Relaxed surfaces of In (P-6m2)

Miller indices refer to the conventional cell with roughly a = 6.7 Å, c = 38.8 Å. A slab's termination, or an adsorbate's site, needn't be the most stable one. Unless it was free, the lattice is the bulk crystal's, which may come from another functional.

A (20-23) slab (In216), relaxed in r2SCAN+rVV10 with the first 138 atoms held:
216
Lattice="6.6204 0 0 3.3102 79.9753 0 0 0 30.1645" pbc="T T F"
In 1.629 30.901 11.524
In 4.991 30.901 11.524
In 3.31 70.675 11.462
In 6.62 70.898 11.481
In 3.31 35.557 11.556
In 5.091 40.462 11.584
In 8.15 40.462 11.584
In 3.31 38.253 12.15
In 1.659 16.809 12.317
In 4.961 16.809 12.317
In 3.31 56.796 12.319
In 6.62 56.795 12.324
In 4.971 62.293 12.548
In 8.27 62.293 12.548
In 3.31 22.323 12.555
In 6.62 22.303 12.558
In 3.31 13.945 12.667
In 6.62 13.955 12.67
In 4.965 53.933 12.667
In 8.275 53.933 12.667
In 1.634 27.793 12.769
In 4.986 27.793 12.769
In 3.31 67.773 12.804
In 6.62 67.909 12.81
In 4.84 73.161 12.914
In 8.401 73.161 12.914
In 1.649 11.107 13.017
In 4.971 11.107 13.017
In 3.31 51.093 13.027
In 6.62 51.075 13.017
In 3.31 33.126 13.126
In 6.62 33.472 13.054
In 6.62 8.233 13.355
In 3.31 8.292 13.379
In 4.956 48.217 13.371
In 8.285 48.217 13.371
In 1.676 5.418 13.713
In 4.945 5.418 13.713
In 3.31 45.272 13.695
In 6.62 45.398 13.748
In 3.31 19.26 13.838
In 6.62 19.251 13.836
In 4.965 59.248 13.838
In 8.275 59.248 13.838
In 3.31 2.513 14.033
In 6.62 2.724 14.11
In 1.646 24.768 14.078
In 4.975 24.768 14.078
In 4.991 42.491 14.077
In 8.25 42.491 14.077
In 3.31 64.695 14.059
In 6.62 64.759 14.062
In 3.31 30.071 14.262
In 6.62 30.294 14.28
In 4.939 70.272 14.324
In 8.302 70.272 14.324
In 6.62 39.515 14.385
In 6.62 74.928 14.356
In 4.84 79.834 14.383
In 8.401 79.834 14.383
In 3.31 39.799 14.596
In 6.62 77.624 14.949
In 3.31 16.192 15.119
In 6.62 16.191 15.124
In 4.97 56.18 15.117
In 8.271 56.18 15.117
In 1.649 21.689 15.348
In 4.971 21.689 15.348
In 3.31 61.674 15.358
In 6.62 61.694 15.355
In 1.655 13.329 15.467
In 4.965 13.329 15.467
In 3.31 53.326 15.469
In 6.62 53.316 15.467
In 3.31 27.169 15.604
In 6.62 27.305 15.61
In 4.945 67.164 15.569
In 8.296 67.164 15.569
In 1.781 32.556 15.713
In 4.84 32.556 15.713
In 3.31 10.489 15.827
In 6.62 10.471 15.816
In 4.959 50.478 15.817
In 8.281 50.478 15.817
In 6.62 72.497 15.926
In 3.31 72.843 15.853
In 1.664 7.613 16.171
In 4.956 7.613 16.171
In 3.31 47.604 16.155
In 6.62 47.663 16.179
In 3.31 4.667 16.495
In 6.62 4.794 16.547
In 4.986 44.789 16.512
In 8.255 44.789 16.512
In 1.655 18.644 16.638
In 4.965 18.644 16.638
In 3.31 58.622 16.635
In 6.62 58.631 16.637
In 6.62 41.884 16.833
In 1.629 1.887 16.877
In 4.991 1.887 16.877
In 3.31 24.091 16.859
In 6.62 24.155 16.862
In 3.31 42.095 16.91
In 4.956 64.14 16.877
In 8.285 64.14 16.877
In 1.681 29.668 17.124
In 4.939 29.668 17.124
In 6.62 69.442 17.061
In 3.31 69.665 17.08
In 6.62 34.324 17.155
In 1.781 39.229 17.183
In 4.84 39.229 17.183
In 3.31 78.886 17.184
In 6.62 79.17 17.395
In 6.62 37.019 17.749
In 1.651 15.576 17.916
In 4.97 15.576 17.916
In 3.31 55.562 17.923
In 6.62 55.563 17.919
In 4.959 61.06 18.147
In 8.281 61.06 18.147
In 3.31 21.07 18.157
In 6.62 21.09 18.155
In 3.31 12.722 18.269
In 6.62 12.712 18.267
In 4.965 52.7 18.267
In 8.276 52.7 18.267
In 6.62 66.54 18.404
In 3.31 66.676 18.409
In 5.091 71.927 18.513
In 8.15 71.927 18.513
In 1.661 9.874 18.617
In 4.959 9.874 18.617
In 3.31 49.842 18.616
In 6.62 49.86 18.627
In 6.62 31.893 18.725
In 3.31 32.239 18.653
In 1.661 28.675 7.433
In 4.947 28.652 7.424
In 4.967 60.283 8.459
In 8.27 60.281 8.458
In 6.616 31.235 8.629
In 1.641 25.722 8.66
In 4.962 25.711 8.665
In 3.335 31.291 8.729
In 4.966 57.354 9.508
In 8.274 57.352 9.508
In 1.661 22.66 9.757
In 4.954 22.659 9.756
In 3.308 62.825 9.803
In 6.62 62.816 9.791
In 3.311 54.599 9.913
In 6.62 54.582 9.914
In 1.581 33.661 10.049
In 5.156 33.707 10.129
In 4.992 68.26 10.086
In 8.247 68.259 10.085
In 6.616 28.336 10.16
In 3.309 28.383 10.168
In 4.962 51.753 10.265
In 8.277 51.753 10.263
In 3.307 48.888 10.58
In 6.618 48.886 10.601
In 1.663 19.727 11.036
In 4.972 19.727 11.033
In 4.952 46.026 10.975
In 8.284 46.028 10.974
In 3.309 59.807 11.2
In 6.619 59.795 11.197
In 4.972 65.296 11.176
In 8.265 65.298 11.18
In 3.308 43.148 11.324
In 6.619 43.265 11.26
In 6.618 25.208 11.353
In 3.304 25.256 11.369
In 4.824 75.724 16.891
In 8.408 75.726 16.894
In 3.313 6.936 18.767
In 6.626 7.021 18.779
In 4.987 47 18.95
In 8.253 47.004 18.954
In 4.964 4.013 19.249
In 1.644 4.011 19.254
In 6.623 44.102 19.255
In 3.306 18.042 19.427
In 6.62 18.051 19.432
In 3.31 44.268 19.395
In 6.615 74.807 19.39
In 1.598 0.794 19.614
In 5.005 0.795 19.614
In 4.926 41.447 19.586
In 8.318 41.445 19.586
In 3.31 63.636 19.553
In 6.62 63.564 19.55
In 3.305 74.593 19.648
In 4.944 77.489 19.696
In 8.289 77.492 19.698
In 4.993 69.091 19.944
In 8.243 69.093 19.942
In 3.312 38.65 19.967
In 6.622 38.838 20.149
In 3.311 14.958 20.617
In 6.618 14.975 20.617
In 1.639 12.019 20.995
In 4.955 12.011 21.001
In 3.309 71.782 21.14
In 3.306 8.964 21.273
In 6.617 9.005 21.308
In 6.619 72.214 21.283
In 3.301 5.702 21.577
In 6.609 5.744 21.551
In 3.302 2.533 21.757
In 6.609 2.587 21.853
In 3.302 79.223 21.918
In 6.609 79.277 21.918

A (20-23) slab (In216), relaxed in r2SCAN+rVV10 with the first 85 atoms held:
216
Lattice="6.6204 0 0 3.3102 79.9753 0 0 0 25.5457" pbc="T T F"
In 6.62 11.722 10.68
In 6.62 74.077 10.706
In 3.31 73.73 10.779
In 1.646 8.846 11.024
In 4.975 8.846 11.024
In 6.62 48.837 11.008
In 3.31 48.896 11.032
In 6.62 5.901 11.348
In 3.31 6.027 11.4
In 4.945 46.022 11.365
In 8.296 46.022 11.365
In 1.655 19.877 11.49
In 4.965 19.877 11.49
In 3.31 59.864 11.49
In 6.62 59.855 11.488
In 1.681 3.12 11.729
In 4.939 3.12 11.729
In 6.62 25.324 11.712
In 3.31 25.388 11.715
In 3.31 43.117 11.686
In 4.975 65.373 11.73
In 8.266 65.373 11.73
In 6.62 43.328 11.763
In 3.31 70.675 11.914
In 6.62 70.898 11.933
In 3.31 0.144 12.037
In 1.629 30.901 11.977
In 4.991 30.901 11.977
In 3.31 35.557 12.008
In 5.091 40.462 12.036
In 8.15 40.462 12.036
In 6.62 0.428 12.248
In 3.31 38.253 12.602
In 1.659 16.809 12.769
In 4.961 16.809 12.769
In 3.31 56.796 12.772
In 6.62 56.795 12.776
In 3.31 22.323 13.008
In 6.62 22.303 13.01
In 4.971 62.293 13
In 8.27 62.293 13
In 3.31 13.945 13.12
In 6.62 13.955 13.122
In 4.965 53.933 13.12
In 8.275 53.933 13.12
In 1.634 27.793 13.222
In 4.986 27.793 13.222
In 3.31 67.773 13.257
In 6.62 67.909 13.262
In 4.84 73.161 13.366
In 8.401 73.161 13.366
In 1.649 11.107 13.47
In 4.971 11.107 13.47
In 6.62 33.472 13.506
In 3.31 51.093 13.48
In 6.62 51.075 13.469
In 3.31 33.126 13.578
In 6.62 8.233 13.808
In 3.31 8.292 13.832
In 4.956 48.217 13.823
In 8.285 48.217 13.823
In 3.31 45.272 14.148
In 1.676 5.418 14.165
In 4.945 5.418 14.165
In 6.62 45.398 14.2
In 3.31 19.26 14.29
In 6.62 19.251 14.288
In 4.965 59.248 14.29
In 8.275 59.248 14.29
In 3.31 2.513 14.485
In 1.646 24.768 14.53
In 4.975 24.768 14.53
In 4.991 42.491 14.529
In 8.25 42.491 14.529
In 3.31 64.695 14.511
In 6.62 64.759 14.515
In 6.62 2.724 14.562
In 3.31 30.071 14.714
In 6.62 30.294 14.732
In 6.62 39.515 14.837
In 4.939 70.272 14.776
In 8.302 70.272 14.776
In 6.62 74.928 14.808
In 4.84 79.834 14.835
In 8.401 79.834 14.835
In 4.954 17.989 7.148
In 1.636 17.992 7.162
In 3.259 23.227 7.565
In 6.567 23.224 7.58
In 4.961 63.388 7.573
In 8.303 63.416 7.561
In 3.31 15.258 7.717
In 6.611 15.252 7.708
In 4.957 55.326 7.742
In 2.244 28.369 7.78
In 5.553 28.354 7.767
In 8.262 55.33 7.75
In 3.406 68.723 7.796
In 6.729 68.693 7.758
In 6.263 33.498 7.9
In 1.683 12.472 8.038
In 4.96 12.459 8.021
In 5.036 73.922 8.044
In 8.174 73.999 8.017
In 2.98 33.638 8.145
In 6.672 9.598 8.206
In 3.3 52.513 8.185
In 6.605 52.521 8.158
In 3.33 9.598 8.292
In 4.974 49.612 8.303
In 8.271 49.621 8.296
In 5.065 6.795 8.599
In 3.299 20.34 8.556
In 6.603 20.345 8.571
In 6.618 46.72 8.582
In 3.305 46.811 8.594
In 4.954 60.448 8.617
In 8.27 60.494 8.604
In 1.696 6.669 8.651
In 6.624 65.817 8.807
In 3.572 4.055 8.894
In 1.551 25.646 8.929
In 4.839 25.64 8.908
In 4.472 31 8.857
In 7.813 31.015 8.885
In 4.892 43.993 8.945
In 8.274 43.988 8.94
In 3.328 65.842 8.852
In 6.759 3.82 8.974
In 3.297 76.231 8.958
In 2.276 1.344 9.144
In 5.121 71.125 9.098
In 8.404 71.161 9.102
In 6.57 41.277 9.276
In 5.392 0.889 9.429
In 3.262 41.05 9.37
In 4.964 57.595 9.828
In 8.278 57.634 9.781
In 3.292 17.482 10.025
In 6.602 17.469 10.027
In 4.443 78.713 10.075
In 1.647 22.732 10.33
In 4.942 22.759 10.348
In 3.318 62.838 10.331
In 6.625 62.845 10.328
In 1.644 14.638 10.48
In 4.956 14.629 10.483
In 3.302 54.725 10.519
In 6.619 54.74 10.513
In 8.29 68.244 10.547
In 3.549 28.447 10.591
In 6.842 28.427 10.573
In 5.047 68.257 10.55
In 5.023 33.665 10.721
In 3.313 11.703 10.806
In 7.966 33.809 10.754
In 4.968 51.736 10.836
In 8.25 51.724 10.836
In 3.017 39.515 15.266
In 4.967 56.19 15.332
In 8.268 56.186 15.333
In 3.312 16.169 15.59
In 6.622 16.168 15.593
In 6.606 77.639 15.562
In 4.903 34.738 15.665
In 1.664 13.354 15.885
In 4.979 13.37 15.893
In 1.676 21.797 15.909
In 5 21.81 15.906
In 6.616 53.195 15.947
In 3.303 53.232 15.967
In 3.314 61.738 15.967
In 6.625 61.776 15.973
In 6.604 27.342 16.084
In 4.981 67.242 16.08
In 8.289 67.236 16.094
In 3.326 10.52 16.231
In 6.631 10.472 16.202
In 3.344 27.255 16.236
In 4.947 50.427 16.21
In 8.284 50.433 16.21
In 3.306 72.711 16.227
In 5.035 37.522 16.344
In 6.614 72.475 16.534
In 1.716 7.642 16.599
In 4.987 7.634 16.6
In 3.302 47.526 16.574
In 6.607 47.611 16.615
In 3.237 32.461 16.705
In 6.799 32.627 16.685
In 3.35 4.729 16.878
In 4.985 44.713 16.93
In 8.264 44.701 16.949
In 6.669 4.885 17.039
In 1.648 18.691 16.964
In 4.962 18.689 16.961
In 3.301 58.73 17.049
In 6.611 58.729 17.045
In 1.627 2.065 17.234
In 5.04 2.09 17.23
In 3.287 24.303 17.244
In 6.578 41.885 17.22
In 3.273 42.015 17.204
In 6.605 24.381 17.259
In 4.96 64.345 17.261
In 8.27 64.335 17.261
In 1.689 29.748 17.542
In 5.035 29.911 17.49
In 3.334 69.673 17.483
In 6.645 69.58 17.553
In 3.377 79.259 17.628
In 7.377 38.985 17.795
In 6.618 55.612 17.935
In 3.307 55.664 17.942
In 6.729 79.501 17.893
In 3.751 39.31 18.394

A (11-20) slab (In216), relaxed in r2SCAN+rVV10 with the first 82 atoms held:
216
Lattice="11.4669 0 0 0 39.0519 0 0 0 27.8319" pbc="T T F"
In 5.733 1.38 12.261
In 9.556 3.094 12.261
In 3.677 3.416 12.261
In 7.675 5.934 12.261
In 1.911 6.156 12.261
In 5.733 8.567 12.261
In 11.443 8.702 12.261
In 3.833 11.374 12.261
In 9.556 11.437 12.261
In 1.911 14.089 12.261
In 7.638 14.109 12.261
In 0 16.805 12.261
In 5.733 16.815 12.261
In 3.817 19.526 12.261
In 9.556 19.526 12.261
In 0 22.247 12.261
In 5.733 22.237 12.261
In 7.638 24.943 12.261
In 1.911 24.963 12.261
In 9.556 27.615 12.261
In 3.833 27.678 12.261
In 11.443 30.35 12.261
In 5.733 30.485 12.261
In 1.911 32.896 12.261
In 7.675 33.118 12.261
In 3.677 35.635 12.261
In 9.556 35.958 12.261
In 5.733 37.672 12.261
In 1.028 3.416 13.79
In 1.028 35.635 13.79
In 4.763 5.934 13.942
In 10.496 5.934 13.89
In 2.879 8.702 13.937
In 8.612 8.702 13.895
In 0.95 11.374 13.925
In 6.684 11.374 13.907
In 4.781 14.109 13.91
In 10.515 14.109 13.922
In 2.867 16.805 13.916
In 8.6 16.805 13.916
In 0.958 19.526 13.912
In 6.691 19.526 13.92
In 2.867 22.247 13.916
In 8.6 22.247 13.916
In 4.781 24.943 13.91
In 10.515 24.943 13.922
In 0.95 27.678 13.925
In 6.684 27.678 13.907
In 2.879 30.35 13.937
In 8.612 30.35 13.895
In 4.763 33.118 13.942
In 10.496 33.118 13.89
In 6.762 3.416 14.042
In 6.762 35.635 14.042
In 0 1.38 15.571
In 3.822 3.094 15.571
In 9.411 3.416 15.571
In 1.941 5.934 15.571
In 7.645 6.156 15.571
In 0 8.567 15.571
In 5.71 8.702 15.571
In 3.822 11.437 15.571
In 9.566 11.374 15.571
In 1.904 14.109 15.571
In 7.645 14.089 15.571
In 0 16.815 15.571
In 5.734 16.805 15.571
In 3.822 19.526 15.571
In 9.551 19.526 15.571
In 0 22.237 15.571
In 5.734 22.247 15.571
In 1.904 24.943 15.571
In 7.645 24.963 15.571
In 3.822 27.615 15.571
In 9.566 27.678 15.571
In 5.71 30.35 15.571
In 0 30.485 15.571
In 7.645 32.896 15.571
In 1.941 33.118 15.571
In 9.411 35.635 15.571
In 3.822 35.958 15.571
In 0 37.672 15.571
In 6.622 11.46 7.433
In 4.757 14.13 7.431
In 4.757 24.922 7.431
In 6.622 27.592 7.433
In 10.338 6.301 7.462
In 8.534 8.86 7.469
In 3.051 16.86 7.503
In 1.304 19.526 7.488
In 3.051 22.192 7.503
In 8.534 30.192 7.469
In 10.338 32.751 7.462
In 0.488 3.569 7.618
In 0.488 35.483 7.618
In 3.446 3.572 8.823
In 3.446 35.48 8.823
In 8.963 3.757 8.873
In 5.575 8.788 8.935
In 9.758 19.526 8.892
In 5.575 30.264 8.935
In 8.963 35.295 8.873
In 1.847 6.228 8.994
In 3.738 11.449 8.966
In 9.548 11.436 8.988
In 7.646 14.125 8.978
In 1.913 14.173 8.973
In 5.832 16.813 9.028
In 0.102 16.865 8.988
In 0.102 22.187 8.988
In 5.832 22.239 9.028
In 1.913 24.879 8.973
In 7.646 24.927 8.978
In 3.738 27.602 8.966
In 9.548 27.616 8.988
In 1.847 32.824 8.994
In 7.425 6.295 9.072
In 11.431 8.769 9.084
In 4.057 19.526 9.075
In 11.431 30.283 9.084
In 7.425 32.757 9.072
In 10.487 1.456 9.88
In 6.227 3.218 9.946
In 6.227 35.834 9.946
In 10.487 37.596 9.88
In 10.516 14.147 10.41
In 8.662 16.853 10.444
In 8.662 22.199 10.444
In 10.516 24.905 10.41
In 2.858 8.777 10.525
In 0.929 11.459 10.509
In 0.929 27.593 10.509
In 2.858 30.275 10.525
In 4.712 6.01 10.554
In 6.785 19.526 10.577
In 4.712 33.041 10.554
In 10.475 5.912 10.694
In 8.578 8.741 10.707
In 6.665 11.335 10.675
In 4.801 14.067 10.674
In 2.927 16.788 10.71
In 1.014 19.526 10.721
In 2.927 22.263 10.71
In 4.801 24.985 10.674
In 6.665 27.717 10.675
In 8.578 30.311 10.707
In 10.475 33.14 10.694
In 1.045 3.434 10.762
In 1.045 35.618 10.762
In 6.778 3.434 17.07
In 4.742 5.912 17.138
In 2.845 8.741 17.125
In 8.66 16.788 17.122
In 6.747 19.526 17.111
In 8.66 22.263 17.122
In 2.845 30.311 17.125
In 4.742 33.14 17.138
In 6.778 35.618 17.07
In 0.931 11.335 17.157
In 10.534 14.067 17.158
In 10.534 24.985 17.158
In 0.931 27.717 17.157
In 10.446 6.01 17.278
In 8.592 8.777 17.307
In 6.663 11.459 17.323
In 1.052 19.526 17.255
In 6.663 27.593 17.323
In 8.592 30.275 17.307
In 10.446 33.041 17.278
In 4.783 14.147 17.422
In 2.928 16.853 17.387
In 2.928 22.199 17.387
In 4.783 24.905 17.422
In 0.494 3.218 17.885
In 0.494 35.834 17.885
In 4.754 1.456 17.952
In 4.754 37.596 17.952
In 5.698 8.769 18.748
In 5.698 30.283 18.748
In 7.58 6.228 18.838
In 1.691 6.295 18.76
In 3.815 11.436 18.844
In 0.098 16.813 18.804
In 5.835 16.865 18.844
In 9.791 19.526 18.757
In 0.098 22.239 18.804
In 5.835 22.187 18.844
In 3.815 27.616 18.844
In 1.691 32.757 18.76
In 7.58 32.824 18.838
In 11.309 8.788 18.897
In 9.471 11.449 18.866
In 1.912 14.125 18.854
In 7.646 14.173 18.859
In 4.024 19.526 18.94
In 1.912 24.927 18.854
In 7.646 24.879 18.859
In 9.471 27.602 18.866
In 11.309 30.264 18.897
In 9.179 3.572 19.009
In 3.23 3.757 18.959
In 3.23 35.295 18.959
In 9.179 35.48 19.009
In 6.221 3.569 20.214
In 6.221 35.483 20.214
In 8.785 16.86 20.329
In 7.038 19.526 20.344
In 8.785 22.192 20.329
In 4.605 6.301 20.37
In 2.8 8.86 20.363
In 0.889 11.46 20.399
In 10.49 14.13 20.401
In 10.49 24.922 20.401
In 0.889 27.592 20.399
In 2.8 30.192 20.363
In 4.605 32.751 20.37

A (10-11) slab (In108), relaxed in r2SCAN+rVV10 with the first 40 atoms held:
108
Lattice="6.6204 0 0 3.3102 39.4705 0 0 0 25.3283" pbc="T T F"
In 1.646 9.726 10.667
In 4.975 9.726 10.667
In 6.62 6.811 11.2
In 3.31 6.94 11.243
In 6.62 34.466 11.397
In 4.986 28.781 11.516
In 8.255 28.781 11.516
In 3.31 34.126 11.493
In 3.31 23.31 11.69
In 6.62 23.29 11.694
In 1.681 4.064 11.777
In 4.939 4.064 11.777
In 1.659 17.792 11.844
In 4.961 17.792 11.844
In 3.31 1.118 12.295
In 3.31 14.961 12.396
In 6.62 14.971 12.398
In 6.62 1.416 12.486
In 3.31 31.159 12.843
In 6.62 31.383 12.845
In 1.649 12.155 12.947
In 4.971 12.155 12.947
In 4.975 25.857 13.035
In 8.266 25.857 13.035
In 3.31 20.345 13.187
In 6.62 20.336 13.185
In 6.62 9.312 13.488
In 3.31 9.373 13.507
In 1.676 6.529 14.044
In 4.945 6.529 14.044
In 4.84 33.741 14.114
In 8.401 33.741 14.114
In 3.31 28.359 14.387
In 6.62 28.496 14.383
In 4.971 22.875 14.52
In 8.27 22.875 14.52
In 3.31 3.654 14.569
In 6.62 3.87 14.631
In 3.31 17.376 14.682
In 6.62 17.375 14.687
In 6.767 31.621 7.382
In 3.309 31.845 7.466
In 1.622 13.08 7.579
In 4.9 13.135 7.567
In 4.909 26.415 7.61
In 8.26 26.403 7.616
In 3.316 20.964 7.716
In 6.616 20.986 7.728
In 3.304 10.234 7.918
In 6.555 10.336 7.909
In 1.505 7.518 8.362
In 5.282 34.168 8.404
In 4.912 7.346 8.453
In 8.393 34.506 8.644
In 6.566 28.908 8.708
In 3.271 29.021 8.654
In 8.268 23.55 8.805
In 4.935 23.554 8.835
In 2.987 4.776 8.913
In 6.419 4.441 8.999
In 3.318 18.142 8.963
In 6.643 18.158 8.976
In 4.346 2.051 9.329
In 1.336 1.677 9.614
In 1.683 15.466 9.565
In 4.984 15.483 9.569
In 4.031 36.587 9.573
In 9.039 39.026 10.074
In 5.002 31.641 10.219
In 8.257 31.719 10.23
In 3.31 12.566 10.3
In 6.6 12.599 10.302
In 6.603 26.102 10.368
In 3.292 26.167 10.395
In 4.944 20.699 10.515
In 8.269 20.714 10.518
In 6.449 37.674 10.955
In 9.128 36.891 12.384
In 4.746 38.419 13.425
In 6.678 36.294 13.965
In 1.657 14.514 15.032
In 4.969 14.505 15.03
In 4.817 0.933 15.064
In 1.484 1.191 15.579
In 9.085 37.524 15.572
In 6.65 11.587 15.848
In 3.323 11.643 15.886
In 6.588 31.514 15.959
In 4.882 25.816 16.145
In 8.132 25.795 16.148
In 3.265 31.475 16.073
In 1.805 20.104 16.179
In 5.101 20.06 16.159
In 4.951 8.848 16.292
In 1.692 8.851 16.303
In 5.525 37.704 16.504
In 6.631 34.642 16.734
In 3.314 5.938 16.766
In 6.613 6.116 16.826
In 3.32 34.694 16.751
In 4.969 28.907 17.054
In 8.25 28.879 17.059
In 6.606 23.029 17.218
In 3.284 23.204 17.193
In 4.988 17.044 17.372
In 1.675 17.056 17.363
In 6.641 14.107 17.716
In 3.33 14.15 17.733
